Relaxed structures from a DFT study of an adlayer of CO on Mo/N-terminated β-Mo2N(001)

They can include metastable forms and reference structures, such as a clean host or a free molecule. Learned potentials proposed many of the starting structures, and made any amorphous part.

A slab (C10Mo72N36O10), relaxed in rev-vdW-DF2 with the first 72 atoms held:
128
Lattice="12.0037 0 0 -3.0009 9.0027 0 0 0 27.5" pbc="T T F"
Mo 1.511 1.5 6
Mo 7.512 1.5 6
Mo -1.49 4.501 6
Mo 4.511 4.501 6
Mo 1.51 7.502 6
Mo 7.512 7.502 6
N 0.01 0 6.094
N 6.012 0 6.094
N 3.011 3.001 6.094
N 9.013 3.001 6.094
N 0.01 6.002 6.094
N 6.012 6.002 6.094
Mo 4.511 1.5 6.189
Mo 10.513 1.5 6.189
Mo 1.511 4.501 6.189
Mo 7.512 4.501 6.189
Mo -1.49 7.502 6.189
Mo 4.511 7.502 6.189
Mo 3.011 0 7.997
Mo 9.013 0 7.997
Mo 0.01 3.001 7.997
Mo 6.012 3.001 7.997
Mo 3.011 6.002 7.997
Mo 9.013 6.002 7.997
N 1.511 1.5 8.091
N 7.512 1.5 8.091
N -1.49 4.501 8.091
N 4.511 4.501 8.091
N 1.51 7.502 8.091
N 7.512 7.502 8.091
Mo 0.01 0 8.185
Mo 6.012 0 8.185
Mo 3.011 3.001 8.185
Mo 9.013 3.001 8.185
Mo 0.01 6.002 8.185
Mo 6.012 6.002 8.185
Mo 4.511 1.5 9.993
Mo 10.513 1.5 9.993
Mo 1.511 4.501 9.993
Mo 7.512 4.501 9.993
Mo -1.49 7.502 9.993
Mo 4.511 7.502 9.993
N 3.011 0 10.088
N 9.013 0 10.088
N 0.01 3.001 10.088
N 6.012 3.001 10.088
N 3.011 6.002 10.088
N 9.013 6.002 10.088
Mo 1.511 1.5 10.182
Mo 7.512 1.5 10.182
Mo -1.49 4.501 10.182
Mo 4.511 4.501 10.182
Mo 1.51 7.502 10.182
Mo 7.512 7.502 10.182
Mo 0.01 0 11.99
Mo 6.012 0 11.99
Mo 3.011 3.001 11.99
Mo 9.013 3.001 11.99
Mo 0.01 6.002 11.99
Mo 6.012 6.002 11.99
N 4.511 1.5 12.084
N 10.513 1.5 12.084
N 1.511 4.501 12.084
N 7.512 4.501 12.084
N -1.49 7.502 12.084
N 4.511 7.502 12.084
Mo 3.011 0 12.178
Mo 9.013 0 12.178
Mo 0.01 3.001 12.178
Mo 6.012 3.001 12.178
Mo 3.011 6.002 12.178
Mo 9.013 6.002 12.178
N 3.014 3.016 14.017
N 9.016 3.016 14.017
Mo 1.479 7.571 14.02
Mo 7.481 7.571 14.02
N -2.975 9.002 14.031
N 3.027 9.002 14.031
Mo 1.516 1.483 14.127
Mo 7.518 1.483 14.126
N 0.028 5.998 14.052
N 6.03 5.998 14.052
Mo 4.457 1.483 14.228
Mo 10.46 1.483 14.228
Mo 1.474 4.432 14.198
Mo 7.476 4.432 14.198
Mo 4.5 4.503 14.171
Mo 10.501 4.503 14.171
Mo -1.42 7.563 14.212
Mo 4.582 7.563 14.212
Mo 3.042 0.005 16.008
Mo 9.043 0.004 16.008
Mo 0.05 3.002 16.051
Mo 3.076 2.956 16.144
Mo 6.052 3.002 16.05
Mo 9.078 2.955 16.144
Mo -0.004 5.918 16.064
Mo 5.998 5.919 16.064
Mo 2.921 5.997 16.121
Mo 8.924 5.997 16.121
N 1.455 7.508 16.058
N 7.458 7.508 16.059
N 1.528 1.507 16.204
N 7.529 1.507 16.204
Mo -2.937 8.939 16.17
Mo 3.064 8.94 16.169
N 4.49 4.484 16.257
N 10.491 4.483 16.257
C -1.558 7.446 16.791
C 4.443 7.446 16.791
O -0.677 7.289 17.733
O 5.325 7.292 17.732
C 0.179 3.342 18.062
C 6.182 3.342 18.062
C 2.521 5.735 18.067
C 8.523 5.733 18.067
C 5.756 0.181 18.175
C 11.767 0.177 18.177
C 3.193 2.575 18.168
C 9.195 2.568 18.167
O 6.205 3.549 19.195
O 0.203 3.55 19.195
O 2.349 5.644 19.208
O 8.351 5.64 19.207
O 5.6 0.287 19.31
O 11.618 0.28 19.314
O 3.217 2.306 19.286
O 9.219 2.292 19.284

A slab (C12Mo72N36O12), relaxed in rev-vdW-DF2 with the first 72 atoms held:
132
Lattice="12.0037 0 0 -3.0009 9.0027 0 0 0 27.5" pbc="T T F"
Mo 1.511 1.5 6
Mo 7.512 1.5 6
Mo -1.49 4.501 6
Mo 4.511 4.501 6
Mo 1.51 7.502 6
Mo 7.512 7.502 6
N 0.01 0 6.094
N 6.012 0 6.094
N 3.011 3.001 6.094
N 9.013 3.001 6.094
N 0.01 6.002 6.094
N 6.012 6.002 6.094
Mo 4.511 1.5 6.189
Mo 10.513 1.5 6.189
Mo 1.511 4.501 6.189
Mo 7.512 4.501 6.189
Mo -1.49 7.502 6.189
Mo 4.511 7.502 6.189
Mo 3.011 0 7.997
Mo 9.013 0 7.997
Mo 0.01 3.001 7.997
Mo 6.012 3.001 7.997
Mo 3.011 6.002 7.997
Mo 9.013 6.002 7.997
N 1.511 1.5 8.091
N 7.512 1.5 8.091
N -1.49 4.501 8.091
N 4.511 4.501 8.091
N 1.51 7.502 8.091
N 7.512 7.502 8.091
Mo 0.01 0 8.185
Mo 6.012 0 8.185
Mo 3.011 3.001 8.185
Mo 9.013 3.001 8.185
Mo 0.01 6.002 8.185
Mo 6.012 6.002 8.185
Mo 4.511 1.5 9.993
Mo 10.513 1.5 9.993
Mo 1.511 4.501 9.993
Mo 7.512 4.501 9.993
Mo -1.49 7.502 9.993
Mo 4.511 7.502 9.993
N 3.011 0 10.088
N 9.013 0 10.088
N 0.01 3.001 10.088
N 6.012 3.001 10.088
N 3.011 6.002 10.088
N 9.013 6.002 10.088
Mo 1.511 1.5 10.182
Mo 7.512 1.5 10.182
Mo -1.49 4.501 10.182
Mo 4.511 4.501 10.182
Mo 1.51 7.502 10.182
Mo 7.512 7.502 10.182
Mo 0.01 0 11.99
Mo 6.012 0 11.99
Mo 3.011 3.001 11.99
Mo 9.013 3.001 11.99
Mo 0.01 6.002 11.99
Mo 6.012 6.002 11.99
N 4.511 1.5 12.084
N 10.513 1.5 12.084
N 1.511 4.501 12.084
N 7.512 4.501 12.084
N -1.49 7.502 12.084
N 4.511 7.502 12.084
Mo 3.011 0 12.178
Mo 9.013 0 12.178
Mo 0.01 3.001 12.178
Mo 6.012 3.001 12.178
Mo 3.011 6.002 12.178
Mo 9.013 6.002 12.178
N 0.015 0 14.007
N 6.016 0 14.007
N 3.008 3.001 14.007
N 9.01 3.001 14.007
N 0.01 6.002 14.011
N 6.011 6.002 14.011
Mo 1.511 1.501 14.093
Mo 7.513 1.501 14.094
Mo -1.493 4.499 14.105
Mo 4.509 4.499 14.105
Mo 1.513 7.504 14.105
Mo 7.515 7.504 14.105
Mo 4.511 1.5 14.249
Mo 10.513 1.5 14.249
Mo 1.515 4.505 14.246
Mo 7.517 4.505 14.246
Mo -1.494 7.499 14.246
Mo 4.508 7.499 14.246
Mo 0.032 3.013 16.032
Mo 6.034 3.013 16.032
Mo 3.015 6.005 16.026
Mo 9.017 6.005 16.026
Mo -0.016 8.988 16.031
Mo 5.986 8.988 16.031
Mo 5.983 0.013 16.122
Mo 11.984 0.013 16.122
N 1.511 1.5 16.149
N 7.513 1.5 16.15
Mo 3.036 2.99 16.122
Mo 9.038 2.99 16.122
Mo 0.014 5.999 16.127
Mo 6.016 5.999 16.127
N -1.49 4.504 16.165
N 4.512 4.504 16.166
N 1.51 7.5 16.165
N 7.512 7.5 16.165
C 0.175 3.053 18.066
C 6.177 3.052 18.066
C 3.044 6.018 18.071
C 9.046 6.018 18.071
C -0.187 8.933 18.063
C 5.814 8.933 18.063
C 5.815 0.076 18.176
C 11.817 0.077 18.176
C 3.176 2.932 18.179
C 9.178 2.931 18.179
C 0.043 5.993 18.188
C 6.044 5.992 18.188
O 0.267 3.046 19.214
O 6.269 3.045 19.214
O 3.06 6.02 19.222
O 9.063 6.02 19.222
O -0.296 8.936 19.21
O 5.706 8.935 19.21
O 5.699 0.085 19.32
O 11.701 0.086 19.321
O 3.273 2.919 19.324
O 9.275 2.918 19.325
O 0.06 5.995 19.338
O 6.061 5.994 19.338

A slab (C12Mo72N36O12), relaxed in rev-vdW-DF2 with the first 72 atoms held:
132
Lattice="12.0037 0 0 -3.0009 9.0027 0 0 0 27.5" pbc="T T F"
Mo 1.511 1.5 6
Mo 7.512 1.5 6
Mo -1.49 4.501 6
Mo 4.511 4.501 6
Mo 1.51 7.502 6
Mo 7.512 7.502 6
N 0.01 0 6.094
N 6.012 0 6.094
N 3.011 3.001 6.094
N 9.013 3.001 6.094
N 0.01 6.002 6.094
N 6.012 6.002 6.094
Mo 4.511 1.5 6.189
Mo 10.513 1.5 6.189
Mo 1.511 4.501 6.189
Mo 7.512 4.501 6.189
Mo -1.49 7.502 6.189
Mo 4.511 7.502 6.189
Mo 3.011 0 7.997
Mo 9.013 0 7.997
Mo 0.01 3.001 7.997
Mo 6.012 3.001 7.997
Mo 3.011 6.002 7.997
Mo 9.013 6.002 7.997
N 1.511 1.5 8.091
N 7.512 1.5 8.091
N -1.49 4.501 8.091
N 4.511 4.501 8.091
N 1.51 7.502 8.091
N 7.512 7.502 8.091
Mo 0.01 0 8.185
Mo 6.012 0 8.185
Mo 3.011 3.001 8.185
Mo 9.013 3.001 8.185
Mo 0.01 6.002 8.185
Mo 6.012 6.002 8.185
Mo 4.511 1.5 9.993
Mo 10.513 1.5 9.993
Mo 1.511 4.501 9.993
Mo 7.512 4.501 9.993
Mo -1.49 7.502 9.993
Mo 4.511 7.502 9.993
N 3.011 0 10.088
N 9.013 0 10.088
N 0.01 3.001 10.088
N 6.012 3.001 10.088
N 3.011 6.002 10.088
N 9.013 6.002 10.088
Mo 1.511 1.5 10.182
Mo 7.512 1.5 10.182
Mo -1.49 4.501 10.182
Mo 4.511 4.501 10.182
Mo 1.51 7.502 10.182
Mo 7.512 7.502 10.182
Mo 0.01 0 11.99
Mo 6.012 0 11.99
Mo 3.011 3.001 11.99
Mo 9.013 3.001 11.99
Mo 0.01 6.002 11.99
Mo 6.012 6.002 11.99
N 4.511 1.5 12.084
N 10.513 1.5 12.084
N 1.511 4.501 12.084
N 7.512 4.501 12.084
N -1.49 7.502 12.084
N 4.511 7.502 12.084
Mo 3.011 0 12.178
Mo 9.013 0 12.178
Mo 0.01 3.001 12.178
Mo 6.012 3.001 12.178
Mo 3.011 6.002 12.178
Mo 9.013 6.002 12.178
N 0.009 -0.001 14.007
N 6.011 -0.001 14.007
N 3.01 3 14.009
N 9.012 3 14.009
N 0.012 6.001 14.008
N 6.014 6.001 14.008
Mo 1.509 1.499 14.102
Mo 7.511 1.499 14.102
Mo -1.49 4.502 14.103
Mo 4.512 4.501 14.103
Mo 1.511 7.502 14.1
Mo 7.513 7.503 14.1
Mo 4.515 1.503 14.247
Mo 10.517 1.502 14.247
Mo 1.512 4.502 14.246
Mo 7.514 4.502 14.246
Mo -1.489 7.503 14.248
Mo 4.513 7.503 14.248
Mo 3.02 0.005 16.03
Mo 9.021 0.005 16.03
Mo 0.019 3.006 16.028
Mo 6.021 3.007 16.028
Mo 3.004 5.997 16.029
Mo 9.006 5.997 16.029
Mo 3.02 3 16.125
Mo 9.023 2.999 16.125
Mo 0.003 6.008 16.124
Mo 6.004 6.009 16.124
Mo -2.981 9.001 16.123
Mo 3.021 9.001 16.123
N 1.514 1.503 16.161
N 7.516 1.503 16.16
N -1.487 4.503 16.162
N 4.514 4.503 16.162
N 1.514 7.504 16.158
N 7.516 7.504 16.158
C 3.068 0.021 18.069
C 9.07 0.02 18.069
C 0.069 3.023 18.069
C 6.072 3.028 18.069
C 2.943 5.98 18.069
C 8.944 5.974 18.069
C 3.07 2.993 18.185
C 9.073 2.989 18.185
C -0.056 6.032 18.184
C 5.944 6.034 18.184
C -2.933 8.986 18.184
C 3.068 8.992 18.184
O 3.1 0.022 19.22
O 9.102 0.02 19.22
O 0.102 3.023 19.22
O 6.105 3.031 19.22
O 2.904 5.983 19.22
O 8.905 5.974 19.22
O 3.106 2.999 19.335
O 9.109 2.993 19.335
O -0.094 6.034 19.334
O 5.906 6.038 19.334
O -2.899 8.986 19.334
O 3.102 8.996 19.334

A slab (C12Mo72N36O12), relaxed in rev-vdW-DF2 with the first 72 atoms held:
132
Lattice="12.0037 0 0 -3.0009 9.0027 0 0 0 27.5" pbc="T T F"
Mo 1.511 1.5 6
Mo 7.512 1.5 6
Mo -1.49 4.501 6
Mo 4.511 4.501 6
Mo 1.51 7.502 6
Mo 7.512 7.502 6
N 0.01 0 6.094
N 6.012 0 6.094
N 3.011 3.001 6.094
N 9.013 3.001 6.094
N 0.01 6.002 6.094
N 6.012 6.002 6.094
Mo 4.511 1.5 6.189
Mo 10.513 1.5 6.189
Mo 1.511 4.501 6.189
Mo 7.512 4.501 6.189
Mo -1.49 7.502 6.189
Mo 4.511 7.502 6.189
Mo 3.011 0 7.997
Mo 9.013 0 7.997
Mo 0.01 3.001 7.997
Mo 6.012 3.001 7.997
Mo 3.011 6.002 7.997
Mo 9.013 6.002 7.997
N 1.511 1.5 8.091
N 7.512 1.5 8.091
N -1.49 4.501 8.091
N 4.511 4.501 8.091
N 1.51 7.502 8.091
N 7.512 7.502 8.091
Mo 0.01 0 8.185
Mo 6.012 0 8.185
Mo 3.011 3.001 8.185
Mo 9.013 3.001 8.185
Mo 0.01 6.002 8.185
Mo 6.012 6.002 8.185
Mo 4.511 1.5 9.993
Mo 10.513 1.5 9.993
Mo 1.511 4.501 9.993
Mo 7.512 4.501 9.993
Mo -1.49 7.502 9.993
Mo 4.511 7.502 9.993
N 3.011 0 10.088
N 9.013 0 10.088
N 0.01 3.001 10.088
N 6.012 3.001 10.088
N 3.011 6.002 10.088
N 9.013 6.002 10.088
Mo 1.511 1.5 10.182
Mo 7.512 1.5 10.182
Mo -1.49 4.501 10.182
Mo 4.511 4.501 10.182
Mo 1.51 7.502 10.182
Mo 7.512 7.502 10.182
Mo 0.01 0 11.99
Mo 6.012 0 11.99
Mo 3.011 3.001 11.99
Mo 9.013 3.001 11.99
Mo 0.01 6.002 11.99
Mo 6.012 6.002 11.99
N 4.511 1.5 12.084
N 10.513 1.5 12.084
N 1.511 4.501 12.084
N 7.512 4.501 12.084
N -1.49 7.502 12.084
N 4.511 7.502 12.084
Mo 3.011 0 12.178
Mo 9.013 0 12.178
Mo 0.01 3.001 12.178
Mo 6.012 3.001 12.178
Mo 3.011 6.002 12.178
Mo 9.013 6.002 12.178
Mo 7.497 1.519 14.014
N 3.02 3 14
N 0.023 5.981 14.017
N 6.003 6.007 14.008
N 3.024 8.995 14.01
Mo 1.52 1.524 14.071
N 9.003 2.99 14.065
Mo 4.494 4.505 14.094
Mo 10.482 4.5 14.074
Mo 1.505 7.52 14.129
Mo 7.491 7.507 14.136
N -2.977 8.997 14.061
Mo 4.525 1.505 14.246
Mo 10.52 1.507 14.22
Mo 1.531 4.509 14.245
Mo 7.512 4.525 14.21
Mo -1.465 7.465 14.193
Mo 4.481 7.471 14.227
Mo 6.05 3.015 16.022
Mo 0.108 3.114 16.042
Mo 3.031 6.004 16.028
Mo 9.054 6.028 16.03
Mo 5.93 0.008 16.122
N 1.471 1.52 16.117
N 7.49 1.51 16.079
Mo 3.067 2.963 16.112
N -1.48 4.545 16.142
Mo 0.055 6.014 16.134
Mo 6.063 6 16.126
Mo -2.936 8.878 16.072
Mo -0.088 8.98 16.055
Mo 5.878 8.957 16.052
Mo 9.155 2.912 16.229
N 4.512 4.526 16.151
N 1.497 7.514 16.197
N 7.497 7.524 16.201
C 10.492 1.419 16.792
O 11.184 0.867 17.737
C 9.144 6.38 18.043
C -0.641 8.901 18.011
C 6.188 2.991 18.054
C 0.367 3.294 18.063
C 3.125 6.034 18.078
C 5.554 8.774 18.054
C 5.564 0.114 18.15
C 3.251 2.807 18.159
C 9.133 3.18 18.236
C 6.176 5.901 18.186
C 0.107 6.103 18.196
O -0.96 8.944 19.121
O 6.286 2.929 19.201
O 0.465 3.305 19.21
O 3.196 6.022 19.226
O 9.162 6.596 19.175
O 5.423 8.755 19.199
O 5.304 0.102 19.271
O 3.362 2.738 19.302
O 6.241 5.857 19.332
O 0.166 6.191 19.34
O 9.225 3.341 19.373

A slab (C13Mo72N36O13), relaxed in rev-vdW-DF2 with the first 72 atoms held:
134
Lattice="12.0037 0 0 -3.0009 9.0027 0 0 0 27.5" pbc="T T F"
Mo 1.511 1.5 6
Mo 7.512 1.5 6
Mo -1.49 4.501 6
Mo 4.511 4.501 6
Mo 1.51 7.502 6
Mo 7.512 7.502 6
N 0.01 0 6.094
N 6.012 0 6.094
N 3.011 3.001 6.094
N 9.013 3.001 6.094
N 0.01 6.002 6.094
N 6.012 6.002 6.094
Mo 4.511 1.5 6.189
Mo 10.513 1.5 6.189
Mo 1.511 4.501 6.189
Mo 7.512 4.501 6.189
Mo -1.49 7.502 6.189
Mo 4.511 7.502 6.189
Mo 3.011 0 7.997
Mo 9.013 0 7.997
Mo 0.01 3.001 7.997
Mo 6.012 3.001 7.997
Mo 3.011 6.002 7.997
Mo 9.013 6.002 7.997
N 1.511 1.5 8.091
N 7.512 1.5 8.091
N -1.49 4.501 8.091
N 4.511 4.501 8.091
N 1.51 7.502 8.091
N 7.512 7.502 8.091
Mo 0.01 0 8.185
Mo 6.012 0 8.185
Mo 3.011 3.001 8.185
Mo 9.013 3.001 8.185
Mo 0.01 6.002 8.185
Mo 6.012 6.002 8.185
Mo 4.511 1.5 9.993
Mo 10.513 1.5 9.993
Mo 1.511 4.501 9.993
Mo 7.512 4.501 9.993
Mo -1.49 7.502 9.993
Mo 4.511 7.502 9.993
N 3.011 0 10.088
N 9.013 0 10.088
N 0.01 3.001 10.088
N 6.012 3.001 10.088
N 3.011 6.002 10.088
N 9.013 6.002 10.088
Mo 1.511 1.5 10.182
Mo 7.512 1.5 10.182
Mo -1.49 4.501 10.182
Mo 4.511 4.501 10.182
Mo 1.51 7.502 10.182
Mo 7.512 7.502 10.182
Mo 0.01 0 11.99
Mo 6.012 0 11.99
Mo 3.011 3.001 11.99
Mo 9.013 3.001 11.99
Mo 0.01 6.002 11.99
Mo 6.012 6.002 11.99
N 4.511 1.5 12.084
N 10.513 1.5 12.084
N 1.511 4.501 12.084
N 7.512 4.501 12.084
N -1.49 7.502 12.084
N 4.511 7.502 12.084
Mo 3.011 0 12.178
Mo 9.013 0 12.178
Mo 0.01 3.001 12.178
Mo 6.012 3.001 12.178
Mo 3.011 6.002 12.178
Mo 9.013 6.002 12.178
Mo 1.511 7.506 13.902
N 11.995 0.004 13.997
Mo 7.527 1.498 13.968
N 9.011 3.003 13.999
Mo -1.503 4.507 14.046
N 6.012 5.985 14.009
Mo 1.492 1.491 14.09
N 3.002 2.989 14.086
N 0.005 6.02 14.073
Mo 7.513 7.505 14.091
N 3.023 8.992 14.101
Mo 4.531 1.472 14.204
Mo 10.511 1.499 14.234
Mo 1.499 4.52 14.205
Mo 4.517 4.498 14.178
Mo 7.541 4.539 14.229
Mo -1.502 7.515 14.205
Mo 4.531 7.511 14.196
N 7.525 1.499 16.023
Mo -0.053 2.928 16.024
Mo 6.092 3.031 16.042
Mo 9.03 6.013 16.019
Mo 3.047 6.132 16.012
N 1.512 7.529 15.962
Mo -0.062 8.894 15.992
Mo 5.986 9.001 16.006
Mo 0.018 0.021 16.106
N 1.569 1.538 16.139
Mo 9.033 3.013 16.099
N -1.496 4.502 16.109
Mo 6.024 6.004 16.127
N 7.519 7.517 16.141
Mo 3.117 3.091 16.156
N 4.551 4.561 16.265
Mo 0.088 5.9 16.269
Mo 5.94 0.107 16.352
C 1.511 4.554 16.818
C 4.585 1.515 16.885
O 3.874 2.039 17.813
O 2.106 3.949 17.784
C 8.845 0.023 18.048
C 3.252 6.369 18.036
C -0.287 8.688 18.023
C -0.174 2.707 18.06
C 6.253 3.246 18.069
C 9.126 5.966 18.062
C 9.035 2.982 18.158
C 6.171 6.113 18.189
C 8.858 8.908 18.159
C 5.928 0.089 18.329
C 0.066 5.918 18.271
O 8.785 0.052 19.197
O -0.161 2.652 19.207
O 6.237 3.309 19.215
O 9.191 5.916 19.21
O 3.341 6.356 19.183
O -0.364 8.666 19.169
O 9.04 2.971 19.308
O 6.28 6.205 19.327
O 8.709 8.784 19.291
O 0.137 5.823 19.42
O 5.845 0.176 19.481

A slab (C13Mo72N36O13), relaxed in rev-vdW-DF2 with the first 72 atoms held:
134
Lattice="12.0037 0 0 -3.0009 9.0027 0 0 0 27.5" pbc="T T F"
Mo 1.511 1.5 6
Mo 7.512 1.5 6
Mo -1.49 4.501 6
Mo 4.511 4.501 6
Mo 1.51 7.502 6
Mo 7.512 7.502 6
N 0.01 0 6.094
N 6.012 0 6.094
N 3.011 3.001 6.094
N 9.013 3.001 6.094
N 0.01 6.002 6.094
N 6.012 6.002 6.094
Mo 4.511 1.5 6.189
Mo 10.513 1.5 6.189
Mo 1.511 4.501 6.189
Mo 7.512 4.501 6.189
Mo -1.49 7.502 6.189
Mo 4.511 7.502 6.189
Mo 3.011 0 7.997
Mo 9.013 0 7.997
Mo 0.01 3.001 7.997
Mo 6.012 3.001 7.997
Mo 3.011 6.002 7.997
Mo 9.013 6.002 7.997
N 1.511 1.5 8.091
N 7.512 1.5 8.091
N -1.49 4.501 8.091
N 4.511 4.501 8.091
N 1.51 7.502 8.091
N 7.512 7.502 8.091
Mo 0.01 0 8.185
Mo 6.012 0 8.185
Mo 3.011 3.001 8.185
Mo 9.013 3.001 8.185
Mo 0.01 6.002 8.185
Mo 6.012 6.002 8.185
Mo 4.511 1.5 9.993
Mo 10.513 1.5 9.993
Mo 1.511 4.501 9.993
Mo 7.512 4.501 9.993
Mo -1.49 7.502 9.993
Mo 4.511 7.502 9.993
N 3.011 0 10.088
N 9.013 0 10.088
N 0.01 3.001 10.088
N 6.012 3.001 10.088
N 3.011 6.002 10.088
N 9.013 6.002 10.088
Mo 1.511 1.5 10.182
Mo 7.512 1.5 10.182
Mo -1.49 4.501 10.182
Mo 4.511 4.501 10.182
Mo 1.51 7.502 10.182
Mo 7.512 7.502 10.182
Mo 0.01 0 11.99
Mo 6.012 0 11.99
Mo 3.011 3.001 11.99
Mo 9.013 3.001 11.99
Mo 0.01 6.002 11.99
Mo 6.012 6.002 11.99
N 4.511 1.5 12.084
N 10.513 1.5 12.084
N 1.511 4.501 12.084
N 7.512 4.501 12.084
N -1.49 7.502 12.084
N 4.511 7.502 12.084
Mo 3.011 0 12.178
Mo 9.013 0 12.178
Mo 0.01 3.001 12.178
Mo 6.012 3.001 12.178
Mo 3.011 6.002 12.178
Mo 9.013 6.002 12.178
N 0.01 0.012 14.011
N 9.014 2.993 14.012
Mo -1.502 4.516 14.016
N 0.001 5.999 14.041
N 6.02 5.994 14.004
N 3.03 8.976 14.011
Mo 1.517 1.51 14.15
Mo 7.512 1.505 14.13
N 3.024 3.002 14.063
Mo 4.517 4.506 14.058
Mo 1.474 7.513 14.051
Mo 7.492 7.507 14.094
Mo 4.534 1.466 14.199
Mo 10.482 1.468 14.229
Mo 1.512 4.491 14.22
Mo 7.515 4.497 14.243
Mo -1.501 7.53 14.212
Mo 4.533 7.51 14.234
Mo -0.113 2.944 16.047
Mo 5.995 3.041 16.045
Mo 9.041 6.005 16.009
Mo 3.122 6.13 16.037
Mo 6.01 8.989 16.03
Mo 0.011 0 16.128
Mo 6.031 0.027 16.125
Mo 8.98 2.975 16.123
N 4.472 4.508 16.114
N 10.482 4.503 16.077
Mo 6.042 5.989 16.117
N 1.53 7.523 16.111
N 7.514 7.509 16.149
Mo -0.015 8.94 16.051
N 1.47 1.496 16.215
N 7.504 1.501 16.19
Mo 3.066 2.837 16.181
Mo 0.117 5.905 16.201
C 1.514 4.453 16.677
O 2.171 4.013 17.707
C 3.677 2.14 18.015
C 9.164 5.994 18.044
C -0.259 8.611 18.042
C 8.894 0.008 18.076
C -0.191 2.754 18.074
C 6.181 3.226 18.059
C 3.352 6.368 18.051
C 5.9 0.148 18.177
C 9.024 3.01 18.184
C 0.13 5.854 18.225
C 6.196 6.061 18.168
C 8.858 8.91 18.185
O 8.804 0.045 19.222
O 3.77 2.025 19.157
O -0.12 2.682 19.219
O 6.26 3.286 19.208
O 9.256 5.958 19.191
O 3.423 6.405 19.2
O -0.363 8.488 19.185
O 5.843 0.215 19.323
O 9.053 3.025 19.333
O 6.323 6.156 19.307
O 8.735 8.818 19.324
O 0.226 5.72 19.363

A slab (C13Mo72N36O13), relaxed in rev-vdW-DF2 with the first 72 atoms held:
134
Lattice="12.0037 0 0 -3.0009 9.0027 0 0 0 27.5" pbc="T T F"
Mo 1.511 1.5 6
Mo 7.512 1.5 6
Mo -1.49 4.501 6
Mo 4.511 4.501 6
Mo 1.51 7.502 6
Mo 7.512 7.502 6
N 0.01 0 6.094
N 6.012 0 6.094
N 3.011 3.001 6.094
N 9.013 3.001 6.094
N 0.01 6.002 6.094
N 6.012 6.002 6.094
Mo 4.511 1.5 6.189
Mo 10.513 1.5 6.189
Mo 1.511 4.501 6.189
Mo 7.512 4.501 6.189
Mo -1.49 7.502 6.189
Mo 4.511 7.502 6.189
Mo 3.011 0 7.997
Mo 9.013 0 7.997
Mo 0.01 3.001 7.997
Mo 6.012 3.001 7.997
Mo 3.011 6.002 7.997
Mo 9.013 6.002 7.997
N 1.511 1.5 8.091
N 7.512 1.5 8.091
N -1.49 4.501 8.091
N 4.511 4.501 8.091
N 1.51 7.502 8.091
N 7.512 7.502 8.091
Mo 0.01 0 8.185
Mo 6.012 0 8.185
Mo 3.011 3.001 8.185
Mo 9.013 3.001 8.185
Mo 0.01 6.002 8.185
Mo 6.012 6.002 8.185
Mo 4.511 1.5 9.993
Mo 10.513 1.5 9.993
Mo 1.511 4.501 9.993
Mo 7.512 4.501 9.993
Mo -1.49 7.502 9.993
Mo 4.511 7.502 9.993
N 3.011 0 10.088
N 9.013 0 10.088
N 0.01 3.001 10.088
N 6.012 3.001 10.088
N 3.011 6.002 10.088
N 9.013 6.002 10.088
Mo 1.511 1.5 10.182
Mo 7.512 1.5 10.182
Mo -1.49 4.501 10.182
Mo 4.511 4.501 10.182
Mo 1.51 7.502 10.182
Mo 7.512 7.502 10.182
Mo 0.01 0 11.99
Mo 6.012 0 11.99
Mo 3.011 3.001 11.99
Mo 9.013 3.001 11.99
Mo 0.01 6.002 11.99
Mo 6.012 6.002 11.99
N 4.511 1.5 12.084
N 10.513 1.5 12.084
N 1.511 4.501 12.084
N 7.512 4.501 12.084
N -1.49 7.502 12.084
N 4.511 7.502 12.084
Mo 3.011 0 12.178
Mo 9.013 0 12.178
Mo 0.01 3.001 12.178
Mo 6.012 3.001 12.178
Mo 3.011 6.002 12.178
Mo 9.013 6.002 12.178
N 6.013 0.034 14.045
Mo 7.524 1.487 13.984
N 2.983 3.009 14.014
N 8.999 3.011 14.01
N 0.007 6.022 14.015
N 6.011 5.987 14.013
N 9.002 8.999 14.01
Mo 1.496 1.504 14.062
Mo 4.501 4.498 14.109
Mo 10.491 4.506 14.13
Mo 1.524 7.517 14.122
Mo 7.521 7.488 14.125
Mo 4.473 1.501 14.222
Mo 10.513 1.508 14.241
Mo 1.487 4.527 14.217
Mo 7.527 4.525 14.24
Mo -1.547 7.455 14.236
Mo 4.509 7.489 14.234
Mo 9.009 0.035 16.024
N 7.511 1.509 16.021
Mo 0.034 3.024 16.023
Mo 8.99 5.995 16.039
N 1.453 1.492 16.122
Mo 9.053 2.995 16.12
Mo 2.976 5.923 16.063
Mo -0.025 6.017 16.13
Mo 5.983 6.027 16.131
Mo -0.061 8.98 16.115
Mo 8.983 8.988 16.12
Mo 3.03 2.926 16.154
Mo 6.143 3.121 16.18
N -1.491 4.516 16.189
N 4.513 4.497 16.169
N 1.468 7.459 16.181
N 7.498 7.496 16.182
Mo 3.082 8.763 16.211
C 4.518 1.43 16.519
O 5.384 1.446 17.513
C 9.08 0.184 18.051
C 0.226 3.066 18.056
C 6.541 3.641 18.081
C 2.682 5.634 18.057
C 8.81 6.005 18.09
C -0.016 8.867 18.129
C 0.043 0.016 18.186
C 3.162 2.898 18.197
C 9.275 3.009 18.167
C -0.235 6.01 18.187
C 5.726 6.267 18.163
C 3.372 8.289 18.174
O 9.138 0.236 19.201
O 0.354 3.059 19.2
O 6.632 3.727 19.231
O 2.535 5.524 19.197
O 8.662 6.036 19.229
O 0.093 0.042 19.334
O 3.35 2.819 19.326
O 9.442 3.093 19.302
O -0.385 5.957 19.325
O 5.594 6.37 19.3
O 3.431 8.205 19.321
O 0.104 8.837 19.275
